Relaxed structures: amorphous B57H21N16Si6 at 2.625 g/cm³

A learned potential made each cell by melting and quenching, and DFT then relaxed it at 0 K.

A cell of the glass, at a fixed density (B68H25N19Si7), relaxed in r2SCAN+rVV10:
119
Lattice="9.1801 0 0 0 9.1801 0 0 0 9.1801" pbc="T T T"
B 3.068 7.425 0.166
B 7.453 8.006 0.245
H 1.623 3.986 0.264
B 2.313 1.478 0.387
B 6.343 2.886 0.355
B 1.399 7.607 0.511
B 0.631 9.116 0.565
B 4.071 1.321 0.732
B 7.723 2.111 0.724
B 3.806 5.443 0.696
B 1.447 2.9 0.89
B 8.349 5.103 1.044
H 1.418 0.779 1.124
B 8.961 3.202 1.087
B 2.528 4.394 1.14
H 7.046 5.57 1.148
B 4.922 2.766 1.227
B 2.195 6.129 1.231
B 0.456 6.343 1.21
Si 4.314 8.587 1.231
B 8.298 9.012 1.348
B 6.328 7.804 1.524
B 4.062 4.08 1.612
B 0.37 7.959 1.774
B 6.24 6.182 1.954
B 6.489 2.507 2.1
B 4.601 5.598 2.219
H 2.406 0.368 2.341
B 8.024 1.16 2.266
B 4.98 1.408 2.271
H 2.97 4.062 2.333
B 8.493 4.164 2.433
B 0.682 3.003 2.488
B 5.644 8.81 2.741
B 1.541 6.63 2.849
B 3.407 6.691 2.932
H 3.357 2.496 2.979
B 6.492 1.096 3.082
B 5.916 5.233 3.233
B 6.691 7.265 3.213
N 0.873 8.011 3.168
B 3.05 0.473 3.321
N 3.937 1.725 3.299
B 6.844 3.783 3.261
B 3.976 8.237 3.318
B 0.244 1.456 3.402
B 0.519 4.311 3.582
B 1.324 0.176 3.778
B 7.887 0.875 3.948
B 8.089 4.673 3.945
N 1.319 5.537 3.871
Si 8.375 8.087 3.872
B 4.385 5.438 4.006
H 7.961 5.814 4.081
B 0.919 2.796 4.201
H 2.253 5.202 4.15
B 5.424 8.088 4.226
B 6.695 2.096 4.506
B 5.735 6.435 4.559
B 4.089 7.055 4.614
H 1.993 2.636 4.653
B 2.75 0.39 4.935
Si 4.726 2.221 4.86
B 7.24 3.586 5.045
B 8.545 2.141 5.075
B 9.024 3.861 5.095
B 4.405 4.138 5.137
H 5.592 8.905 5.052
B 0.756 6.071 5.184
N 1.522 9.009 5.289
H 1.82 6.727 5.405
N 8.93 7.223 5.374
H 3.325 3.93 5.625
N 3.629 1.165 5.753
N 6.315 6.055 5.859
B 1.074 7.811 5.866
H 0.556 0.773 5.966
B 6.083 4.553 6.013
N 0.508 4.86 6.048
H 6.41 8.917 6.12
N 3.878 7.35 6.199
N 8.914 1.356 6.306
H 3.949 8.367 6.336
H 8.2 0.608 6.477
H 4.832 7.007 6.481
Si 7.572 6.976 6.49
N 7.113 8.583 6.767
B 1.643 4.425 6.995
Si 2.984 1.913 7.135
N 1.684 2.988 7.105
H 7.675 3.401 7.1
H 6.152 4.241 7.202
Si 4.309 4.464 7.18
N 2.785 5.313 7.209
B 2.852 6.739 7.188
H 6.816 1.981 7.313
N 1.553 7.542 7.255
B 9.058 4.909 7.431
H 4.584 0.268 7.61
N 4.238 2.871 7.735
H 0.837 6.928 7.663
Si 0.393 2.042 7.832
N 8.404 3.594 7.788
N 8.357 6.164 7.755
N 2.101 0.815 8.149
H 0.902 4.882 8.176
B 6.925 9.032 8.153
B 6.671 1.553 8.412
B 1.858 8.546 8.361
B 5.208 0.459 8.601
N 4.784 5.501 8.64
B 4.575 6.984 8.697
B 5.008 2.214 8.767
H 5.748 5.376 8.936
B 8.315 0.698 8.99
B 5.799 8.064 9.039
B 7.849 3.793 9.137
H 6.589 4.097 9.137
B 8.337 6.624 9.097

A cell of the glass, at a fixed density (B68H25N19Si7), relaxed in r2SCAN+rVV10:
119
Lattice="9.1801 0 0 0 9.1801 0 0 0 9.1801" pbc="T T T"
B 4.297 2.584 0.134
B 1.925 3.999 0.167
H 5.549 2.189 0.335
H 6.169 4.168 0.349
B 3.35 5.167 0.282
H 8.187 5.053 0.569
B 1.72 5.702 0.555
N 8.567 1.499 0.748
N 7.285 8.181 0.734
B 3.384 3.573 1.043
H 8.816 6.6 1.015
H 4.52 8.112 1.012
N 8.539 4.248 1.096
H 5.981 6.52 1.243
B 3.84 1.348 1.314
B 6.439 0.083 1.47
B 7.247 1.543 1.495
B 0.812 4.55 1.454
N 2.117 8.681 1.506
B 3.122 6.283 1.554
B 8.276 7.453 1.626
H 0.483 1.592 1.682
H 6.831 2.688 1.711
B 4.766 9.144 1.728
B 1.8 3.238 1.78
B 4.135 4.875 1.831
B 3.44 7.894 1.842
Si 6.004 5.343 2.122
B 1.052 7.829 2.086
B 2.384 0.917 2.21
N 1.26 1.914 2.346
B 1.53 5.947 2.275
B 7.632 4.124 2.351
B 3.144 3.688 2.712
H 5.654 2.889 2.778
B 7.244 0.641 2.942
B 8.96 8.341 2.917
B 3.78 2.034 2.998
B 3.054 5.452 3.02
B 1.685 4.378 3.079
B 5.861 8.848 3.113
B 8.122 6.913 3.226
H 5.45 6.397 3.263
B 3.992 8.718 3.3
B 0.638 6.892 3.397
N 5.167 2.383 3.523
H 0.315 3.616 3.54
N 3.123 0.763 3.601
B 6.227 7.293 3.683
B 0.572 1.9 3.752
B 8.273 3.467 3.785
B 8.736 0.474 3.86
B 6.05 1.275 3.995
B 7.766 1.823 3.977
H 5.005 3.08 4.275
N 3.41 6.084 4.295
B 2.48 3.341 4.371
H 1.335 6.541 4.391
B 3.412 7.536 4.423
H 5.732 4.718 4.495
B 7.476 6.666 4.727
B 8.689 8.077 4.701
B 5.044 8.237 4.694
H 1.438 5.028 4.884
N 1.515 2.286 4.963
B 7.918 5.012 4.981
B 0.991 7.542 5.204
Si 2.555 0.807 5.279
N 3.542 3.773 5.306
B 5.976 6.951 5.338
B 6.89 1.536 5.435
B 3.514 5.205 5.387
B 6.278 5.338 5.373
N 2.393 8.154 5.399
B 5.395 0.616 5.547
B 8.219 0.363 5.562
B 8.425 3.543 5.595
Si 0.446 5.132 5.929
N 4.125 1.342 6.026
B 7.382 7.824 6.076
B 0.755 3.105 6.229
H 9.081 0.713 6.313
B 7.27 2.755 6.444
B 4.084 2.898 6.394
B 5.634 8.224 6.405
B 6.806 0.291 6.524
B 7.119 4.42 6.514
N 0.913 6.751 6.595
N 3.137 5.735 6.72
B 2.389 7.097 6.804
H 1.879 0.79 6.885
H 4.056 0.934 6.976
H 2.403 5.052 6.977
B 5.867 3.301 7.082
N 7.853 7.272 7.366
H 7.693 4.868 7.483
B 0.042 7.468 7.534
H 5.213 5.541 7.558
N 6.935 0.765 7.946
B 2.024 1.469 7.934
B 1.273 3.011 7.919
B 4.465 3.715 7.899
B 4.1 5.395 7.925
N 5.341 7.828 7.871
B 7.012 2.325 7.991
B 3.093 2.69 7.953
N 2.867 7.749 8.003
B 4.146 7.141 8.152
H 4.284 0.435 8.311
H 6.084 0.456 8.432
N 0.416 8.488 8.435
Si 6.72 7.105 8.6
B 3.526 1.194 8.82
B 5.858 3.248 8.82
Si 8.697 2.909 8.904
H 6.738 5.688 8.871
Si 2.014 8.92 8.897
Si 8.231 0.137 8.988
H 1.127 6.356 8.964

A cell of the glass, at a fixed density (B68H25N19Si7), relaxed in r2SCAN+rVV10:
119
Lattice="9.1801 0 0 0 9.1801 0 0 0 9.1801" pbc="T T T"
B 7.482 3.347 0.026
H 7.803 8.274 0.024
B 3.611 8.54 0.165
B 8.862 4.215 0.548
H 6.909 6.105 0.49
B 3.103 2.777 0.571
H 8.846 0.654 0.679
B 0.102 5.843 0.663
H 2.968 0.172 0.754
B 5.922 0.867 0.796
B 0.727 0.114 0.914
B 4.844 2.178 0.942
B 5.89 3.496 0.939
H 7.109 0.814 1.048
B 1.349 3.166 0.958
H 2.693 5.252 1.097
H 1.278 6.136 1.191
B 5.096 8.682 1.333
Si 5.128 6.296 1.41
B 1.453 1.556 1.532
B 2.682 4.137 1.53
N 6.112 7.647 1.597
B 7.654 3.606 1.81
N 8.373 6.285 1.918
Si 7.738 7.902 1.856
N 0.408 8.214 2.05
B 6.072 4.72 2.093
B 4.986 0.983 2.214
B 3.518 2.141 2.174
B 0.634 6.697 2.188
H 0.103 2.03 2.342
B 3.752 8.274 2.327
N 3.822 6.822 2.394
B 7.641 5.185 2.609
H 1.904 8.337 2.94
B 2.282 1.137 2.971
B 3.529 3.766 3.107
B 8.264 2.413 3.172
N 2.72 8.881 3.22
B 0.48 1.276 3.327
B 8.674 4.001 3.334
N 1.366 5.995 3.349
B 5.203 4.096 3.408
B 0.051 8.851 3.439
B 1.051 4.479 3.508
Si 3.157 5.72 3.499
B 6.201 5.469 3.636
N 7.765 8.343 3.594
B 5.629 1.141 3.703
H 5.854 6.577 3.846
B 3.233 2.25 3.902
H 7.73 7.426 4.05
B 7.202 1.697 4.151
B 6.91 0.103 4.327
B 5.82 2.725 4.324
B 7.713 4.983 4.345
H 1.043 6.38 4.268
B 1.629 1.845 4.409
B 2.161 3.555 4.376
H 0.635 8.323 4.425
B 7.736 3.224 4.791
B 6.221 4.241 4.829
B 2.847 8.595 4.793
B 4.512 1.776 4.882
H 8.269 5.866 4.902
B 5.131 0.076 5.116
N 3.565 5.875 5.145
N 4.22 8.178 5.122
B 2.009 0.675 5.745
B 1.462 8.084 5.693
B 7.486 0.816 5.814
N 6.435 8.919 5.781
H 4.452 1.139 5.928
B 5.001 3.27 5.876
Si 3.385 4.364 5.918
H 1.806 6.07 5.907
B 4.359 6.911 5.859
H 5.826 4.41 5.998
N 1.043 6.715 6.078
Si 1.584 2.702 6.164
H 7.839 5.042 6.252
B 7.858 2.372 6.404
B 6.657 7.571 6.374
N 5.692 6.573 6.561
H 8.526 8.282 6.639
B 9.125 3.544 6.836
N 8.012 7.424 6.887
H 4.065 9.038 6.908
B 0.996 0.15 6.956
N 8.494 4.941 7.028
B 9.178 6.342 7.045
H 3.643 7.088 7.023
B 8.625 0.865 7.093
B 2.392 1.309 7.49
B 5.182 2.879 7.463
N 3.024 4.987 7.622
H 7.815 0.363 7.824
B 6.754 2.412 7.795
B 3.965 0.457 7.902
B 8.478 2.32 7.945
H 2.07 4.724 7.908
B 5.829 5.895 7.917
H 0.97 4.198 8.081
B 3.421 6.458 8.125
B 3.851 2.175 8.341
B 6.135 3.96 8.349
B 7.625 4.856 8.286
H 5.897 8.162 8.256
B 5.391 1.408 8.425
B 8.012 7.319 8.43
B 0.553 3.218 8.625
N 0.215 6.757 8.597
Si 1.263 8.228 8.577
N 7.089 6.196 8.679
Si 4.194 4.23 8.839
B 5.21 8.935 8.791
B 1.726 2.011 8.934
N 4.667 6.028 8.892
N 2.718 7.419 8.92

A cell of the glass, at a fixed density (B66H25N19Si7), relaxed in r2SCAN+rVV10:
117
Lattice="9.1257 0 0 0 9.1257 0 0 0 9.1257" pbc="T T T"
H 7.485 9.113 0.013
B 7.28 5.311 0.089
B 8.793 6.247 0.281
Si 0.946 8.674 0.318
H 6.259 5.729 0.493
Si 3.621 4.843 0.575
B 1.008 5.17 0.58
B 4.253 1.597 0.702
B 3.299 7.203 0.781
N 8.95 7.576 0.865
H 6.266 8.503 0.999
B 1.329 2.212 1.09
B 7.657 3.571 1.05
H 6.519 6.902 1.072
H 6.783 1.195 1.239
N 0.806 0.872 1.322
B 4.658 3.207 1.261
B 0.275 3.544 1.262
B 3.012 2.334 1.523
B 8.604 5.012 1.462
B 2.3 5.844 1.527
H 4.892 0.884 1.598
N 6.58 7.76 1.639
B 5.903 1.69 1.84
H 5.066 5.621 1.803
B 8.04 8.087 1.802
H 3.687 8.906 1.929
B 6.21 3.366 2.047
N 3.9 7.905 1.958
B 1.87 3.215 2.423
B 4.918 4.555 2.363
B 0.48 0.556 2.672
B 2.423 4.748 2.848
B 2.701 7.176 2.769
H 1.717 7.868 2.77
N 8.362 5.396 2.928
N 8.495 8.879 2.85
Si 5.353 7.729 3.007
B 2.732 1.595 3.059
H 8.269 6.408 3.079
H 8.548 3.08 3.377
B 5.697 1.954 3.498
Si 6.686 4.752 3.577
N 1.35 1.088 3.727
H 1.408 5.203 3.725
H 8.083 8.644 3.74
B 3.939 4.546 3.771
B 2.818 3.34 3.914
B 5.502 0.296 3.985
B 4.136 1.385 3.968
B 1.294 2.576 4.086
B 0.155 4.945 4.113
H 7.995 1.354 4.17
N 0.016 3.395 4.15
N 3.283 7.006 4.167
B 6.181 6.471 4.334
B 4.55 2.98 4.391
H 2.72 8.975 4.367
B 6.939 1.344 4.658
B 6.308 3.112 4.664
N 7.302 7.435 4.677
B 3.818 5.809 4.904
B 1.592 0.219 5.001
H 8.616 3.156 4.999
B 3.153 8.072 5.024
H 5.37 8.622 5.245
B 6.607 8.683 5.205
N 9.004 5.613 5.392
B 8.53 7.06 5.419
N 5.216 6.093 5.519
N 0.646 8.269 5.478
B 2.266 3.006 5.569
B 3.914 1.883 5.652
H 1.868 5.967 5.746
H 0.102 1.51 5.765
B 5.183 3.127 6.014
B 2.356 1.314 6.091
B 6.843 2.432 6.136
H 5.171 6.965 6.063
N 2.787 5.735 6.162
B 0.946 2.154 6.301
B 6.853 0.782 6.432
N 3.616 8.223 6.403
B 5.613 5.038 6.518
B 2.647 4.288 6.633
B 8.824 4.96 6.74
B 5.345 1.507 6.808
B 0.223 8.369 6.786
B 3.755 0.511 6.884
B 6.913 8.321 6.936
N 8.167 7.484 6.971
B 7.785 3.446 7.07
B 4.303 4.035 7.148
B 0.269 3.253 7.315
B 7.064 4.971 7.397
Si 3.01 7.032 7.448
H 4.769 5.163 7.481
H 6.014 7.849 7.553
B 1.652 1.248 7.651
H 1.318 6.818 7.678
B 8.158 6.209 7.78
N 0.529 0.198 7.869
B 1.392 4.389 7.899
Si 7.955 0.895 8.114
B 0.666 5.842 8.102
B 2.99 3.709 8.218
B 4.766 0.882 8.309
Si 5.212 2.945 8.472
B 3.098 0.565 8.579
B 6.966 3.713 8.568
H 5.072 6.716 8.568
B 8.299 2.708 8.659
H 5.404 9.079 8.676
N 4.108 6.441 8.782
B 2.436 2.245 8.916
B 0.892 3.138 8.865
N 2.575 8.262 8.983

A cell of the glass, at a fixed density (B67H24N19Si7), relaxed in r2SCAN+rVV10:
117
Lattice="9.1505 0 0 0 9.1505 0 0 0 9.1505" pbc="T T T"
B 2.332 0.063 0.022
H 6.496 5.449 0.018
N 6.093 3.272 0.48
B 3.275 4.27 0.504
B 8.571 6.27 0.522
H 5.612 7.803 0.715
B 0.93 2.469 0.871
B 1.062 6.253 0.948
B 7.529 7.461 0.86
B 0.207 7.822 0.881
B 5.309 2.051 1.027
H 4.702 6.039 0.986
B 2.521 2.925 1.247
H 3.166 1.984 1.268
H 6.432 3.733 1.319
H 3.431 7.963 1.302
B 2.725 5.73 1.361
N 2.909 8.873 1.39
H 3.646 0.429 1.519
B 7.62 1.097 1.464
N 6.152 0.927 1.605
N 4.009 6.379 1.634
H 4.604 2.525 1.82
B 9.026 5.12 1.779
B 8.954 3.225 1.859
B 8.279 8.737 1.863
H 6.547 5.283 1.972
B 7.527 5.967 2.024
N 7.956 2.311 2.291
B 2.512 4.252 2.376
B 1.415 2.804 2.503
B 1.462 5.686 2.512
B 7.12 7.586 2.514
B 5.479 0.18 2.592
B 0.566 8.372 2.704
B 2.236 8.697 2.731
N 5.747 7.944 2.756
H 7.254 2.589 2.952
B 0.708 4.237 2.962
Si 4.579 6.826 3.186
N 4.52 0.88 3.388
B 1.621 7.106 3.38
Si 1.291 1.156 3.568
B 8.208 8.392 3.559
N 5.068 3.262 3.821
B 7.908 6.669 3.791
B 3.316 0.357 3.937
Si 3.66 4.209 3.912
B 3.109 7.728 3.931
B 5.302 1.896 4.042
H 0.313 4.188 4.08
H 7.744 0.084 4.214
B 5.96 4.278 4.165
N 5.077 5.52 4.254
B 0.225 7.427 4.321
H 6.958 6.662 4.594
N 7.253 4.027 4.667
H 5.899 8.579 4.847
N 6.33 1.596 4.975
H 1.657 5.013 4.952
Si 8.422 5.177 5.121
B 1.921 7.272 5.128
B 2.606 0.935 5.38
B 2.512 4.276 5.45
B 3.422 8.531 5.373
B 0.842 0.756 5.452
B 6.113 0.335 5.575
Si 7.445 2.635 5.719
B 4.942 5.731 5.802
B 0.441 8.195 5.771
H 0.167 4.319 5.904
B 2.066 5.876 6.019
Si 1.619 2.642 6.051
H 7.592 7.973 6.072
B 6.966 7.008 6.204
B 1.927 8.697 6.172
H 5.686 4.747 6.277
B 8.995 1.739 6.448
H 4.364 2.361 6.443
B 3.543 5.202 6.365
N 5.551 6.946 6.479
B 4.793 8.279 6.576
B 3.382 1.755 6.703
N 7.654 5.769 6.705
N 5.872 0.133 6.931
B 3.307 8.992 7.133
B 6.568 4.789 7.207
H 5.844 2.945 7.335
N 6.821 3.296 7.281
B 0.378 7.733 7.367
H 3.556 4.847 7.535
B 1.215 6.118 7.459
B 2.926 6.133 7.629
B 8.687 6.188 7.746
B 2.305 2.371 7.878
B 0.666 2.457 7.897
H 8.388 7.431 7.937
B 2.079 8.004 7.856
B 8.81 0.987 8.023
H 4.573 3.503 7.99
B 5.424 6.785 8.051
B 3.776 7.531 8.073
B 3.438 1.151 8.34
N 5.802 5.356 8.423
Si 6.103 0.414 8.597
B 7.359 2.889 8.73
B 0.36 5.133 8.843
B 0.755 8.742 8.76
N 7.599 1.316 8.871
B 1.779 3.59 8.924
B 2.085 5.374 8.935
B 1.126 1.232 8.955
N 4.702 1.292 8.994
B 4.908 4.093 8.975
B 8.963 3.566 9.136
N 6.287 7.791 9.08
H 4.071 7.911 9.122

A cell of the glass, at a fixed density (B68H25N19Si7), relaxed in r2SCAN+rVV10:
119
Lattice="9.1801 0 0 0 9.1801 0 0 0 9.1801" pbc="T T T"
B 7.67 5.131 0.016
B 4.767 2.788 0.068
H 0.24 3.811 0.081
B 0.086 8.756 0.065
N 3.634 6.571 0.228
H 2.751 4.444 0.443
H 1.6 6.191 0.428
B 3.794 5.023 0.489
B 1.177 0.81 0.596
N 9.009 4.596 0.586
B 5.587 8.606 0.589
B 2.428 7.262 0.821
B 8.469 7.429 0.773
B 7.759 1.345 1.015
B 5.385 4.171 0.983
B 4.933 7.01 0.983
Si 4.39 1.011 1.099
N 6.811 4.709 1.202
B 0.84 5.534 1.204
H 4.52 8.279 1.188
B 8.311 8.969 1.573
B 6.646 0.105 1.679
H 6.636 5.601 1.665
B 5.149 2.693 1.817
N 0.046 6.682 1.796
B 0.027 1.199 1.927
B 8.204 4.055 1.862
H 1.531 4.972 1.943
H 2.301 3.325 1.964
B 6.54 1.805 2.108
B 1.723 1.087 2.224
B 4.169 5.11 2.158
B 8.133 2.473 2.258
N 2.375 7.469 2.336
N 4.765 6.543 2.455
H 2.968 5.266 2.572
B 3.353 1.081 2.813
B 0.891 7.456 2.843
B 2.359 2.535 2.855
B 8.422 6.184 2.927
B 4.872 3.923 3.019
B 3.341 6.524 2.958
B 7.463 8.418 3.017
B 2.184 8.867 3
B 0.074 9.076 3.08
N 8.615 4.785 3.183
B 4.078 2.521 3.284
N 7.363 6.993 3.326
B 6.329 0.544 3.355
B 9.075 1.656 3.636
H 1.697 4.892 3.649
B 7.335 1.944 3.707
H 7.843 4.483 3.791
B 4.793 1.004 3.947
Si 5.891 6.341 3.855
H 0.705 6.873 3.886
B 0.732 4.417 4.128
B 7.964 0.399 4.203
B 1.134 2.669 4.16
B 5.838 4.478 4.226
B 3.175 0.218 4.358
N 3.073 6.455 4.426
H 2.054 6.576 4.489
B 4.17 3.906 4.672
H 6.806 2.163 4.919
B 6.848 3.415 4.935
N 5.323 7.273 5.137
H 7.88 3.93 5.175
B 3.352 5.244 5.218
Si 3.779 7.891 5.229
H 7.92 0.089 5.318
Si 2.379 1.763 5.373
N 0.456 4.935 5.538
H 0.669 8.789 5.483
B 4.363 1.007 5.593
H 7.676 6.151 5.555
H 1.272 7.026 5.659
B 4.233 2.708 5.935
B 0.732 3.536 5.909
B 5.519 4 5.877
H 8.243 7.63 5.861
B 1.124 6.005 6.234
N 7.607 6.921 6.228
H 6.596 0.957 6.27
B 6.162 7.528 6.344
N 8.898 2.679 6.533
B 5.968 0.024 6.625
N 2.829 5.465 6.645
B 0.702 9.112 6.606
Si 7.388 3.331 6.87
Si 2.559 3.656 6.887
N 3.42 8.072 6.982
B 4.372 0.186 7.114
B 1.763 1.175 7.116
B 0.102 1.496 7.245
B 5.84 5.045 7.372
B 8.099 6.254 7.519
N 5.582 6.627 7.54
B 2.148 8.711 7.501
N 0.448 6.42 7.564
H 7.508 8.731 7.573
B 4.214 2.934 7.661
N 7.426 4.873 7.715
Si 3.862 6.506 7.679
B 8.578 9.147 7.725
H 6.762 2.491 7.874
B 0.686 7.904 7.87
H 0.816 5.839 8.315
B 5.428 0.349 8.375
H 6.391 1.028 8.378
B 4.032 1.438 8.387
B 1.176 1.96 8.54
B 4.816 4.269 8.486
B 2.482 0.831 8.674
H 1.476 3.086 8.787
B 8.79 1.23 8.884
N 7.606 6.696 9.017
B 6.105 7.065 8.956
B 1.776 8.476 9.158
